Relaxed structures: F-43m GaAs(110) on Cm ScAl3N4(010) [wurtzite (11-20)]

5 cells of GaAs(110) on 2 of ScAl3N4(010), with [001] along [001]; the film is strained by +1.2% and −1.0% in the plane and +0.3% along its normal. The learned potential PET-MAD placed the film on the substrate, for up to three pairs of terminations. DFT then relaxed up to 6 Å on each side of the interface, with the rest of the substrate held and the rest of the film rigid, and the same atoms of each slab alone.

The interface (72 Al, 60 As, 60 Ga, 96 N and 24 Sc atoms), relaxed in r2SCAN+rVV10:
312
Lattice="5.592 0 0 0.0007 20.2223 0 0 0 56" pbc="T T F"
Sc 2.716 4.989 7.035
Sc 2.717 15.1 7.035
N 4.553 9.406 7.116
N 4.553 19.517 7.116
N 4.642 4.471 7.319
N 4.642 14.582 7.319
N 2.857 1.934 7.401
N 2.779 6.927 7.396
N 2.858 12.045 7.401
N 2.779 17.038 7.396
Al 3.014 0.13 7.485
Al 4.407 7.66 7.52
Al 3.014 10.241 7.485
Al 4.408 17.771 7.52
Al 4.484 2.709 7.612
Al 4.484 12.82 7.612
N 1.727 4.414 8.73
Sc 0.026 10.06 8.711
N 1.728 14.525 8.73
Sc 0.026 20.172 8.711
Al 5.574 5.096 8.808
N 2.005 9.515 8.849
Al 5.574 15.207 8.808
N 2.005 19.626 8.849
N 0.006 2.033 8.907
Al 1.829 2.548 8.856
N 0.002 7.06 8.864
Al 1.869 7.601 8.851
N 0.006 12.145 8.907
Al 1.83 12.659 8.856
N 0.002 17.171 8.864
Al 1.869 17.712 8.851
Sc 2.772 5.04 10.387
N 4.581 9.48 10.388
Sc 2.773 15.152 10.387
N 4.581 19.592 10.388
Al 2.841 0.035 10.456
N 2.82 2.008 10.46
Al 4.686 2.615 10.497
N 4.776 4.523 10.452
N 2.784 7.117 10.475
Al 4.636 7.603 10.481
Al 2.841 10.146 10.456
N 2.82 12.119 10.46
Al 4.686 12.726 10.497
N 4.776 14.634 10.452
N 2.784 17.228 10.475
Al 4.636 17.714 10.481
Sc 0.001 -0.002 12.041
N 0.002 2.079 12.041
Al 1.863 2.544 12.041
N 1.758 4.414 12.041
Al 0.037 5.108 12.041
N 0.039 7.068 12.041
Al 1.907 7.681 12.041
N 1.998 9.583 12.041
Sc 0.002 10.11 12.041
N 0.003 12.19 12.041
Al 1.863 12.656 12.041
N 1.758 14.525 12.041
Al 0.037 15.219 12.041
N 0.04 17.179 12.041
Al 1.907 17.792 12.041
N 1.998 19.694 12.041
Al 2.833 0.052 13.642
N 2.835 2.012 13.642
Al 4.702 2.625 13.642
N 4.794 4.527 13.642
Sc 2.797 5.054 13.642
N 2.799 7.134 13.642
Al 4.659 7.6 13.642
N 4.554 9.47 13.642
Al 2.833 10.163 13.642
N 2.835 12.123 13.642
Al 4.703 12.736 13.642
N 4.794 14.639 13.642
Sc 2.798 15.165 13.642
N 2.799 17.245 13.642
Al 4.659 17.711 13.642
N 4.555 19.581 13.642
Sc 0.001 -0.002 15.243
N 0.002 2.079 15.243
Al 1.863 2.544 15.243
N 1.758 4.414 15.243
Al 0.037 5.108 15.243
N 0.039 7.068 15.243
Al 1.907 7.681 15.243
N 1.998 9.583 15.243
Sc 0.002 10.11 15.243
N 0.003 12.19 15.243
Al 1.863 12.656 15.243
N 1.758 14.525 15.243
Al 0.037 15.219 15.243
N 0.04 17.179 15.243
Al 1.907 17.792 15.243
N 1.998 19.694 15.243
Al 2.833 0.052 16.844
N 2.835 2.012 16.844
Al 4.702 2.625 16.844
N 4.794 4.527 16.844
Sc 2.797 5.054 16.844
N 2.799 7.134 16.844
Al 4.659 7.6 16.844
N 4.554 9.47 16.844
Al 2.833 10.163 16.844
N 2.835 12.123 16.844
Al 4.703 12.736 16.844
N 4.794 14.639 16.844
Sc 2.798 15.165 16.844
N 2.799 17.245 16.844
Al 4.659 17.711 16.844
N 4.555 19.581 16.844
Sc 0.001 -0.002 18.444
N 0.002 2.079 18.444
Al 1.863 2.544 18.444
N 1.758 4.414 18.444
Al 0.037 5.108 18.444
N 0.039 7.068 18.444
Al 1.907 7.681 18.444
N 1.998 9.583 18.444
Sc 0.002 10.11 18.444
N 0.003 12.19 18.444
Al 1.863 12.656 18.444
N 1.758 14.525 18.444
Al 0.037 15.219 18.444
N 0.04 17.179 18.444
Al 1.907 17.792 18.444
N 1.998 19.694 18.444
N 2.843 2.026 20.031
Al 4.706 2.632 20.009
N 4.793 4.543 20.035
N 2.813 7.118 20.008
Al 4.658 7.603 20.012
N 2.831 17.211 19.977
Al 4.673 17.724 20.01
Al 2.853 0.062 20.069
Sc 2.8 5.036 20.062
N 4.556 9.488 20.067
Al 2.819 10.153 20.052
N 2.783 12.117 20.072
Al 4.663 12.704 20.05
N 4.762 14.6 20.053
Sc 2.762 15.134 20.115
N 4.59 19.602 20.09
N 0.031 2.106 21.533
N 0.085 17.136 21.514
Al 1.941 17.762 21.533
Al 1.879 2.554 21.636
Al 0.055 5.113 21.628
N 0.058 7.085 21.569
Al 1.919 7.641 21.586
N 1.974 9.549 21.637
Al 1.752 12.623 21.645
Sc 0.036 0.046 21.731
N 1.791 4.441 21.709
Sc 5.556 10.029 21.734
N 5.494 12.112 21.687
Al 5.565 15.188 21.679
N 2.036 19.675 21.706
N 1.706 14.484 21.767
N 2.966 17.092 23.017
N 2.871 7.083 23.146
Al 4.758 17.686 23.113
N 2.908 2.052 23.2
Al 4.755 2.628 23.158
N 4.819 4.551 23.23
Al 4.701 7.54 23.178
Al 2.922 0.069 23.333
Al 2.75 10.11 23.254
N 2.638 12.043 23.279
Al 4.504 12.607 23.255
N 4.639 14.484 23.277
N 4.627 19.532 23.349
Sc 2.817 5.015 23.354
N 4.481 9.426 23.358
Sc 2.656 15.073 23.458
N 0.332 16.951 24.35
Al 1.889 17.74 24.329
N 0.215 1.874 24.407
N 0.211 7.07 24.606
Al 1.916 7.689 24.615
Al 1.476 12.451 24.729
Al 1.823 2.596 24.764
Al 0.056 5.218 24.794
N 1.802 9.578 24.807
Al 5.499 15.267 24.778
N 5.283 11.837 24.891
N 2.089 19.426 24.907
Sc 0.122 0.018 24.966
N 1.762 4.559 25.089
N 1.45 14.243 25.113
Sc 5.322 9.593 25.163
As 4.029 12.132 26.387
Ga 2.586 9.952 26.606
As 3.934 16.239 26.56
Ga 2.513 5.298 26.735
As 3.736 7.885 26.696
Ga 2.432 14.419 26.74
Ga 2.768 18.768 26.687
Ga 2.898 2.026 26.814
As 4.476 4.016 26.765
As 4.345 0.173 27.165
Ga 5.317 7.94 28.585
As 1.091 10.09 28.552
Ga 5.306 12.101 28.619
Ga 5.371 16.239 28.605
As 1.325 18.182 28.649
As 1.27 6.028 28.718
As 1.114 14.113 28.723
As 1.427 2.071 28.846
Ga 5.543 4.013 28.891
Ga 0.102 0.037 29.058
Ga 2.577 10.073 30.637
Ga 2.676 6.093 30.719
As 4.062 8.107 30.694
As 3.968 12.105 30.667
Ga 2.616 14.153 30.696
As 4.067 16.144 30.692
Ga 2.679 18.151 30.707
Ga 2.736 2.033 30.815
As 4.052 4.067 30.785
As 4.053 20.191 30.823
As 1.257 2.011 32.727
Ga 5.458 4.032 32.727
As 1.257 6.055 32.727
Ga 5.458 8.077 32.727
As 1.257 10.1 32.727
Ga 5.459 12.121 32.727
As 1.257 14.144 32.727
Ga 5.459 16.166 32.727
As 1.258 18.189 32.727
Ga 5.459 20.21 32.727
Ga 2.662 2.01 34.73
As 4.053 4.033 34.73
Ga 2.662 6.054 34.73
As 4.053 8.077 34.73
Ga 2.663 10.099 34.73
As 4.053 12.122 34.73
Ga 2.663 14.143 34.73
As 4.053 16.166 34.73
Ga 2.663 18.188 34.73
As 4.054 20.211 34.73
As 1.257 2.011 36.733
Ga 5.458 4.032 36.733
As 1.257 6.055 36.733
Ga 5.458 8.077 36.733
As 1.257 10.1 36.733
Ga 5.459 12.121 36.733
As 1.257 14.144 36.733
Ga 5.459 16.166 36.733
As 1.258 18.189 36.733
Ga 5.459 20.21 36.733
Ga 2.662 2.01 38.736
As 4.053 4.033 38.736
Ga 2.662 6.054 38.736
As 4.053 8.077 38.736
Ga 2.663 10.099 38.736
As 4.053 12.122 38.736
Ga 2.663 14.143 38.736
As 4.053 16.166 38.736
Ga 2.663 18.188 38.736
As 4.054 20.211 38.736
As 1.257 2.011 40.739
Ga 5.458 4.032 40.739
As 1.257 6.055 40.739
Ga 5.458 8.077 40.739
As 1.257 10.1 40.739
Ga 5.459 12.121 40.739
As 1.257 14.144 40.739
Ga 5.459 16.166 40.739
As 1.258 18.189 40.739
Ga 5.459 20.21 40.739
Ga 2.662 2.01 42.742
As 4.053 4.033 42.742
Ga 2.662 6.054 42.742
As 4.053 8.077 42.742
Ga 2.663 10.099 42.742
As 4.053 12.122 42.742
Ga 2.663 14.143 42.742
As 4.053 16.166 42.742
Ga 2.663 18.188 42.742
As 4.054 20.211 42.742
Ga 5.473 4.032 44.727
Ga 5.473 8.077 44.727
Ga 5.473 12.121 44.727
Ga 5.473 16.166 44.727
Ga 5.473 20.21 44.727
As 1.281 2.01 44.759
As 1.282 6.055 44.759
As 1.282 10.099 44.759
As 1.282 14.144 44.759
As 1.282 18.188 44.759
As 4.046 4.03 46.729
As 4.046 8.074 46.729
As 4.046 12.118 46.729
As 4.047 16.163 46.729
As 4.047 20.207 46.729
Ga 2.649 2.008 46.828
Ga 2.649 6.052 46.828
Ga 2.649 10.097 46.828
Ga 2.649 14.141 46.828
Ga 2.649 18.186 46.828
Ga 0.274 4.027 48.324
Ga 0.274 8.072 48.324
Ga 0.274 12.116 48.324
Ga 0.274 16.161 48.324
Ga 0.274 20.205 48.324
As 1.45 2.004 48.987
As 1.45 6.048 48.987
As 1.45 10.093 48.987
As 1.45 14.137 48.987
As 1.45 18.182 48.987

The strained slab of F-43m GaAs(110) alone (60 As and 60 Ga atoms), relaxed in r2SCAN+rVV10:
120
Lattice="5.592 0 0 0.0007 20.2223 0 0 0 35.84" pbc="T T F"
As 4.231 4.028 6.669
As 4.23 8.071 6.67
As 4.229 12.115 6.672
As 4.229 16.161 6.672
As 4.23 20.207 6.671
Ga 3.059 2.007 7.341
Ga 3.06 6.049 7.34
Ga 3.059 10.093 7.341
Ga 3.06 14.138 7.342
Ga 3.06 18.184 7.341
Ga 5.43 4.029 8.827
Ga 5.43 8.072 8.827
Ga 5.43 12.117 8.828
Ga 5.431 16.162 8.828
Ga 5.431 20.207 8.828
As 1.237 2.007 8.925
As 1.238 6.05 8.925
As 1.237 10.095 8.925
As 1.237 14.139 8.925
As 1.238 18.184 8.925
Ga 2.665 2.006 10.929
As 4.064 4.028 10.89
Ga 2.665 6.05 10.929
As 4.064 8.072 10.89
Ga 2.666 10.095 10.929
As 4.064 12.117 10.89
Ga 2.666 14.139 10.93
As 4.064 16.161 10.89
Ga 2.666 18.184 10.93
As 4.065 20.206 10.89
As 1.248 2.004 12.911
Ga 5.449 4.026 12.911
As 1.248 6.049 12.911
Ga 5.449 8.07 12.911
As 1.248 10.093 12.911
Ga 5.449 12.115 12.911
As 1.248 14.138 12.911
Ga 5.449 16.159 12.911
As 1.248 18.182 12.911
Ga 5.45 20.204 12.911
Ga 2.653 2.004 14.914
As 4.044 4.027 14.914
Ga 2.653 6.048 14.914
As 4.044 8.071 14.914
Ga 2.653 10.093 14.914
As 4.044 12.116 14.914
Ga 2.653 14.137 14.914
As 4.044 16.16 14.914
Ga 2.653 18.181 14.914
As 4.044 20.204 14.914
As 1.248 2.004 16.917
Ga 5.449 4.026 16.917
As 1.248 6.049 16.917
Ga 5.449 8.07 16.917
As 1.248 10.093 16.917
Ga 5.449 12.115 16.917
As 1.248 14.138 16.917
Ga 5.449 16.159 16.917
As 1.248 18.182 16.917
Ga 5.45 20.204 16.917
Ga 2.653 2.004 18.92
As 4.044 4.027 18.92
Ga 2.653 6.048 18.92
As 4.044 8.071 18.92
Ga 2.653 10.093 18.92
As 4.044 12.116 18.92
Ga 2.653 14.137 18.92
As 4.044 16.16 18.92
Ga 2.653 18.181 18.92
As 4.044 20.204 18.92
As 1.248 2.004 20.923
Ga 5.449 4.026 20.923
As 1.248 6.049 20.923
Ga 5.449 8.07 20.923
As 1.248 10.093 20.923
Ga 5.449 12.115 20.923
As 1.248 14.138 20.923
Ga 5.449 16.159 20.923
As 1.248 18.182 20.923
Ga 5.45 20.204 20.923
Ga 2.653 2.004 22.926
As 4.044 4.027 22.926
Ga 2.653 6.048 22.926
As 4.044 8.071 22.926
Ga 2.653 10.093 22.926
As 4.044 12.116 22.926
Ga 2.653 14.137 22.926
As 4.044 16.16 22.926
Ga 2.653 18.181 22.926
As 4.044 20.204 22.926
As 1.272 2.004 24.943
Ga 5.464 4.026 24.911
As 1.272 6.049 24.943
Ga 5.464 8.071 24.911
As 1.272 10.093 24.943
Ga 5.464 12.115 24.911
As 1.273 14.138 24.943
Ga 5.464 16.16 24.911
As 1.273 18.182 24.943
Ga 5.464 20.204 24.911
As 4.037 4.023 26.913
As 4.037 8.068 26.913
As 4.037 12.112 26.913
As 4.037 16.157 26.913
As 4.037 20.201 26.913
Ga 2.639 2.001 27.011
Ga 2.64 6.046 27.011
Ga 2.64 10.09 27.011
Ga 2.64 14.135 27.011
Ga 2.64 18.179 27.011
Ga 0.264 4.021 28.508
Ga 0.264 8.065 28.508
Ga 0.265 12.11 28.508
Ga 0.265 16.154 28.508
Ga 0.265 20.199 28.508
As 1.44 1.998 29.171
As 1.44 6.042 29.171
As 1.441 10.086 29.171
As 1.441 14.131 29.171
As 1.441 18.175 29.171
